Relaxed surfaces of ZnO (Immm)

Miller indices refer to the conventional cell with roughly a = 4.4 Å, b = 51.7 Å, c = 3.3 Å. A slab's termination, or an adsorbate's site, needn't be the most stable one. Unless it was free, the lattice is the bulk crystal's, which may come from another functional.

A (100) slab (85 O and 85 Zn atoms), relaxed in r2SCAN:
170
Lattice="3.3345 0 0 0 51.6321 0 0 0 22.7808" pbc="T T F"
O 1.667 7.404 6.886
Zn 1.667 9.358 6.932
O 0 10.43 6.878
Zn 0 12.381 6.93
O 1.667 13.451 6.878
Zn 1.667 15.401 6.931
O 0 16.473 6.879
Zn 0 18.424 6.937
O 1.667 19.503 6.892
O 0 22.549 6.939
O 0 29.084 6.939
O 1.667 32.129 6.892
Zn 0 33.208 6.937
O 0 35.159 6.879
Zn 1.667 36.231 6.931
O 1.667 38.181 6.878
Zn 0 39.251 6.93
O 0 41.202 6.878
Zn 1.667 42.274 6.932
O 1.667 44.228 6.886
O 0 4.368 6.958
Zn 0 6.327 6.958
Zn 1.667 21.455 6.989
Zn 1.667 30.177 6.989
Zn 0 45.305 6.958
O 0 47.264 6.958
Zn 1.667 3.275 7.056
O 1.667 25.816 7.12
Zn 1.667 48.357 7.056
Zn 0 0 7.184
O 1.667 1.337 7.211
Zn 0 24.452 7.224
Zn 0 27.18 7.224
O 1.667 50.295 7.211
O 0 6.393 9.148
Zn 1.667 7.416 9.13
O 1.667 9.396 9.138
Zn 0 10.419 9.123
O 0 12.401 9.138
Zn 1.667 13.425 9.124
O 1.667 15.407 9.138
Zn 0 16.432 9.124
O 0 18.413 9.141
Zn 1.667 19.438 9.131
Zn 1.667 32.194 9.131
O 0 33.219 9.141
Zn 0 35.2 9.124
O 1.667 36.225 9.138
Zn 1.667 38.207 9.124
O 0 39.232 9.138
Zn 0 41.213 9.123
O 1.667 42.236 9.138
Zn 1.667 44.216 9.13
O 0 45.239 9.148
O 1.667 3.37 9.232
Zn 0 4.411 9.178
O 1.667 21.421 9.161
Zn 0 22.467 9.209
Zn 0 29.165 9.209
O 1.667 30.211 9.161
Zn 0 47.221 9.178
O 1.667 48.263 9.232
O 0 0 9.312
Zn 1.667 1.374 9.27
O 0 24.449 9.278
Zn 1.667 25.816 9.275
O 0 27.183 9.278
Zn 1.667 50.258 9.27
Zn 0 0 11.39
O 1.667 1.388 11.39
Zn 1.667 3.357 11.39
O 0 4.453 11.39
Zn 0 6.394 11.39
O 1.667 7.45 11.39
Zn 1.667 9.393 11.39
O 0 10.447 11.39
Zn 0 12.391 11.39
O 1.667 13.447 11.39
Zn 1.667 15.392 11.39
O 0 16.447 11.39
Zn 0 18.39 11.39
O 1.667 19.445 11.39
Zn 1.667 21.385 11.39
O 0 22.463 11.39
Zn 0 24.431 11.39
O 1.667 25.816 11.39
Zn 0 27.202 11.39
O 0 29.169 11.39
Zn 1.667 30.247 11.39
O 1.667 32.187 11.39
Zn 0 33.243 11.39
O 0 35.185 11.39
Zn 1.667 36.241 11.39
O 1.667 38.185 11.39
Zn 0 39.241 11.39
O 0 41.185 11.39
Zn 1.667 42.239 11.39
O 1.667 44.182 11.39
Zn 0 45.238 11.39
O 0 47.179 11.39
Zn 1.667 48.275 11.39
O 1.667 50.244 11.39
O 0 0 13.469
Zn 1.667 1.374 13.511
O 1.667 3.37 13.548
O 0 24.449 13.503
Zn 1.667 25.816 13.506
O 0 27.183 13.503
O 1.667 48.263 13.548
Zn 1.667 50.258 13.511
Zn 0 4.411 13.603
O 0 6.393 13.632
O 1.667 9.396 13.643
O 0 12.401 13.643
O 1.667 15.407 13.643
O 0 18.413 13.64
O 1.667 21.421 13.62
Zn 0 22.467 13.572
Zn 0 29.165 13.572
O 1.667 30.211 13.62
O 0 33.219 13.64
O 1.667 36.225 13.643
O 0 39.232 13.643
O 1.667 42.236 13.643
O 0 45.239 13.632
Zn 0 47.221 13.603
Zn 1.667 7.416 13.65
Zn 0 10.419 13.658
Zn 1.667 13.425 13.657
Zn 0 16.432 13.657
Zn 1.667 19.438 13.65
Zn 1.667 32.194 13.65
Zn 0 35.2 13.657
Zn 1.667 38.207 13.657
Zn 0 41.213 13.658
Zn 1.667 44.216 13.65
Zn 0 0 15.597
O 1.667 1.337 15.57
Zn 0 24.452 15.557
Zn 0 27.18 15.557
O 1.667 50.295 15.57
Zn 1.667 3.275 15.724
O 1.667 25.816 15.661
Zn 1.667 48.357 15.724
O 0 4.368 15.823
Zn 0 6.327 15.823
Zn 1.667 9.358 15.849
Zn 0 18.424 15.844
Zn 1.667 21.455 15.792
O 0 22.549 15.842
O 0 29.084 15.842
Zn 1.667 30.177 15.792
Zn 0 33.208 15.844
Zn 1.667 42.274 15.849
Zn 0 45.305 15.823
O 0 47.264 15.823
O 1.667 7.404 15.895
O 0 10.43 15.903
Zn 0 12.381 15.851
O 1.667 13.451 15.902
Zn 1.667 15.401 15.85
O 0 16.473 15.902
O 1.667 19.503 15.889
O 1.667 32.129 15.889
O 0 35.159 15.902
Zn 1.667 36.231 15.85
O 1.667 38.181 15.902
Zn 0 39.251 15.851
O 0 41.202 15.903
O 1.667 44.228 15.895

A (110) slab (51 O and 51 Zn atoms), relaxed in r2SCAN with the first 38 atoms held:
102
Lattice="3.3345 0 0 1.6673 25.9105 0 0 0 26.9847" pbc="T T F"
O 3.335 17.164 11.116
Zn 1.667 16.11 11.206
O 1.667 14.145 11.374
Zn 3.335 13.092 11.464
O 3.335 11.128 11.633
Zn 1.667 10.073 11.723
O 1.667 8.11 11.891
Zn 3.335 7.053 11.981
O 3.335 5.093 12.149
Zn 1.667 4.018 12.241
O 1.667 2.078 12.407
Zn 3.335 0.754 12.521
O 3.335 25.341 12.634
Zn 3.335 23.4 12.8
O 1.667 22.326 12.892
Zn 1.667 20.365 13.06
O 3.335 19.309 13.15
Zn 3.335 17.345 13.319
O 1.667 16.291 13.409
Zn 1.667 14.327 13.577
O 3.335 13.273 13.667
Zn 3.335 11.309 13.835
O 1.667 10.255 13.926
Zn 1.667 8.291 14.094
O 3.335 7.236 14.184
O 1.667 4.21 14.443
Zn 3.335 5.276 14.352
Zn 1.667 2.275 14.609
O 3.335 0.943 14.723
Zn 3.335 25.521 14.837
O 3.335 23.585 15.003
Zn 1.667 22.52 15.094
O 1.667 20.56 15.262
Zn 3.335 19.504 15.352
O 3.335 17.541 15.52
Zn 1.667 16.487 15.61
O 1.667 14.523 15.779
Zn 3.335 13.469 15.869
Zn 3.335 12.475 6.937
O 1.667 13.278 6.923
O 3.335 10.516 7.177
Zn 1.667 9.569 7.316
O 1.667 7.61 7.448
Zn 3.335 6.603 7.577
O 3.335 4.65 7.732
Zn 1.667 3.595 7.88
O 1.667 1.688 8.191
Zn 3.335 0.37 8.254
Zn 3.335 23.023 8.424
O 3.335 24.949 8.409
O 1.667 21.935 8.462
Zn 1.667 19.98 8.614
O 3.335 18.94 8.688
Zn 1.667 13.958 8.844
Zn 3.335 16.942 8.881
O 1.667 15.963 8.986
O 3.335 12.917 9.311
Zn 3.335 10.961 9.363
O 1.667 9.872 9.538
Zn 1.667 7.911 9.644
O 3.335 6.86 9.798
Zn 3.335 4.898 9.911
O 1.667 3.865 10.098
Zn 1.667 1.9 10.222
O 3.335 0.553 10.429
Zn 3.335 25.117 10.443
Zn 1.667 22.108 10.636
O 3.335 23.151 10.664
Zn 3.335 19.105 10.843
O 1.667 20.155 10.885
Zn 1.667 10.455 16.111
O 3.335 11.521 16.112
O 1.667 8.506 16.346
Zn 3.335 7.46 16.389
Zn 1.667 4.455 16.581
O 3.335 5.496 16.599
Zn 3.335 1.16 16.831
O 1.667 2.491 16.762
O 3.335 25.71 16.978
Zn 3.335 23.761 17.136
O 1.667 22.703 17.332
Zn 1.667 20.743 17.471
Zn 3.335 17.686 17.62
O 3.335 19.643 17.661
Zn 1.667 14.596 17.982
O 1.667 16.666 18.146
Zn 3.335 11.629 18.25
O 3.335 13.646 18.161
O 1.667 10.634 18.438
Zn 1.667 8.665 18.513
Zn 3.335 5.671 18.745
O 3.335 7.625 18.667
Zn 1.667 2.71 18.783
O 1.667 4.612 18.933
Zn 1.667 0.03 19
O 3.335 1.355 19.016
Zn 1.667 23.057 19.461
O 3.335 24.079 19.471
O 1.667 21.116 19.741
Zn 3.335 20.164 19.832
Zn 1.667 17.574 19.954
O 3.335 18.269 20.371
